Relaxed structures from a DFT study of the aqueous equilibrium [Ga(C4H5O6)(H2O)5]²⁺ ⇌ [Ga(C4H4O6)(H2O)4]⁺ + H2O + H⁺; ligand, in any protonation state: L-tartrate

They can include metastable forms and fragments. Learned potentials proposed many of the starting structures.

A dissolved species (4 C, 1 Ga, 15 H and 11 O atoms, charge +2, singlet), relaxed in B3LYP-D4 in a continuum of water:
31
pbc="F F F"
Ga 1.55 -0.016 0.33
O -1.724 -0.396 -2.132
C -1.766 0.785 -1.521
O -1.074 1.704 -1.92
C -2.702 0.898 -0.309
O -2.47 2.074 0.411
C -2.641 -0.361 0.582
O -3.206 -1.433 -0.162
C -1.204 -0.713 1
O -0.33 0.198 0.73
O -0.959 -1.813 1.506
H -3.728 0.952 -0.71
H -3.227 -0.157 1.495
O 3.479 -0.276 -0.176
O 1.435 1.688 -0.716
O 1.091 -1.163 -1.286
O 2.107 1.093 1.92
O 1.664 -1.623 1.507
H 0.723 -1.94 1.643
H 2.515 1.957 1.733
H 0.59 1.806 -1.213
H 4.128 0.229 0.346
H 0.211 -1.017 -1.688
H -3.046 -2.273 0.301
H 2.161 1.849 -1.344
H 1.728 -1.188 -2.021
H -1.556 2.057 0.743
H 3.72 -0.156 -1.112
H -2.322 -1.05 -1.683
H 2.668 0.653 2.583
H 2.184 -2.369 1.162

A dissolved species (4 C, 1 Ga, 13 H and 10 O atoms, charge +2, singlet), relaxed in B3LYP-D4 in a continuum of water:
28
pbc="F F F"
Ga -1.035 0.493 0.952
O -1.767 0.623 -0.823
C -1.251 -0.079 -1.781
O -1.638 -0.062 -2.942
C -0.06 -0.98 -1.396
O 0.035 -0.98 0.039
C 1.224 -0.478 -2.073
O 1.46 0.858 -1.669
C 2.407 -1.394 -1.732
O 2.734 -1.318 -0.44
O 2.956 -2.116 -2.533
H -0.27 -2.002 -1.742
H 1.067 -0.544 -3.159
O 0.375 1.862 0.555
O -2.473 -0.832 1.451
O -2.14 1.943 1.749
O -0.159 -0.001 2.681
H 0.934 -1.212 0.354
H 2.131 1.276 -2.233
H 3.467 -1.929 -0.227
H 0.911 1.608 -0.245
H 1.002 2.045 1.276
H -3.328 -0.713 1.001
H -2.665 -0.958 2.397
H -2.746 1.696 2.47
H -1.689 2.763 2.019
H -0.274 0.64 3.407
H 0.792 -0.21 2.642

A dissolved species (4 C, 1 Ga, 15 H and 11 O atoms, charge +2, singlet), relaxed in B3LYP-D4 in a continuum of water:
31
pbc="F F F"
Ga 1.4 0.186 1.009
O -0.479 1.437 -1.691
C -1.598 0.976 -1.507
O -2.587 1.676 -0.988
C -2.004 -0.451 -1.873
O -3.213 -0.465 -2.598
C -2.119 -1.39 -0.629
O -2.526 -2.67 -1.034
C -0.786 -1.49 0.103
O -0.413 -0.37 0.627
O -0.147 -2.547 0.148
H -1.229 -0.849 -2.541
H -2.846 -0.939 0.071
O 1.773 0.092 -0.978
O 3.299 0.816 1.264
O 1.051 0.321 2.987
O 0.732 2.086 0.839
O 2.015 -1.685 1.307
H 1.036 0.512 -1.489
H -2.3 2.589 -0.785
H -3.934 -0.108 -2.051
H -3.379 -2.59 -1.49
H 2.606 0.477 -1.301
H 3.587 0.95 2.185
H 3.569 1.611 0.77
H 1.054 1.21 3.386
H 1.601 -0.245 3.558
H 1.396 2.791 0.932
H 0.27 2.242 -0.012
H 2.868 -1.918 0.901
H 1.302 -2.258 0.883

A dissolved species (4 C, 1 Ga, 15 H and 11 O atoms, charge +2, singlet), relaxed in B3LYP-D4 in a continuum of water:
31
pbc="F F F"
Ga 1.121 1.462 0.466
O -1.426 -4.262 -0.763
C -2.342 -3.309 -0.861
O -3.529 -3.562 -0.826
C -1.814 -1.877 -1.002
O -0.409 -1.871 -1.237
C -2.149 -1.099 0.292
O -1.73 -1.781 1.448
C -1.523 0.29 0.161
O -0.486 0.477 0.903
O -1.964 1.094 -0.67
H -2.351 -1.408 -1.84
H -3.243 -0.993 0.333
O 2.892 2.308 0.032
O 0.182 2.548 -0.923
O 2.02 0.515 1.995
O 0.729 2.949 1.765
O 1.608 0.02 -0.857
H -0.532 -3.862 -0.805
H -0.248 -2.021 -2.183
H -0.795 -1.57 1.611
H 2.977 3.258 0.228
H 3.231 2.176 -0.872
H -0.745 2.165 -1.003
H 0.583 2.541 -1.81
H 2.987 0.418 1.939
H 1.66 -0.364 2.21
H 1.316 3.038 2.536
H 0.616 3.839 1.387
H 2.45 -0.44 -0.695
H 0.913 -0.679 -0.96

A dissolved species with 12 outer waters (4 C, 1 Ga, 39 H and 23 O atoms, charge +2, singlet), relaxed in B3LYP-D4 in a continuum of water:
67
pbc="F F F"
Ga -0.001 1.125 -0.216
O -2.379 -4.829 -0.278
C -3.343 -3.92 -0.287
O -4.484 -4.191 0.033
C -2.905 -2.522 -0.733
O -1.535 -2.542 -1.094
C -3.184 -1.51 0.404
O -2.657 -1.923 1.635
C -2.658 -0.151 -0.077
O -1.633 0.306 0.554
O -3.176 0.382 -1.069
H -3.529 -2.251 -1.598
H -4.276 -1.434 0.513
O 1.681 1.869 -0.988
O -1.01 1.631 -1.908
O 0.95 0.586 1.442
O -0.458 2.912 0.526
O 0.426 -0.646 -1.052
H -1.554 -4.385 -0.582
H -1.454 -2.456 -2.091
H -1.676 -1.856 1.651
H 1.641 2.849 -1.139
H 2.033 1.428 -1.811
H -1.943 1.305 -1.772
H -0.654 1.146 -2.714
H 1.941 0.51 1.339
H 0.641 -0.315 1.756
H -0.422 3.01 1.533
H 0.069 3.647 0.124
H 1.354 -1.005 -0.972
H -0.224 -1.37 -0.897
O -0.512 3.113 3.128
H 0.367 3.016 3.525
H -0.987 2.259 3.324
O 4.204 -1.287 3.395
H 5.121 -1.602 3.436
H 4.079 -0.793 4.221
O -0.949 4.31 -2.823
H -1.052 3.369 -2.561
H -0.758 4.288 -3.773
O 2.594 0.44 -3.046
H 2.91 -0.298 -2.472
H 3.357 0.736 -3.566
O 0.012 0.302 -3.961
H -0.069 0.713 -4.836
H 0.978 0.302 -3.748
O 3.571 0.156 1.195
H 4.172 0.909 1.09
H 3.871 -0.332 2.006
O -1.893 0.816 3.368
H -1.462 0.119 3.905
H -1.818 0.508 2.442
O 2.98 -1.326 -0.998
H 3.319 -0.852 -0.197
H 3.285 -2.243 -0.933
O 0.057 -1.777 2.236
H 0.641 -2.537 2.096
H -0.092 -1.714 3.21
O -1.298 -2.129 -3.681
H -0.796 -2.808 -4.156
H -0.792 -1.291 -3.81
O 1.081 4.462 -1.069
H 0.422 4.601 -1.798
H 1.587 5.281 -0.964
O -0.61 -1.244 4.825
H 0.081 -1 5.46
H -1.18 -1.872 5.298
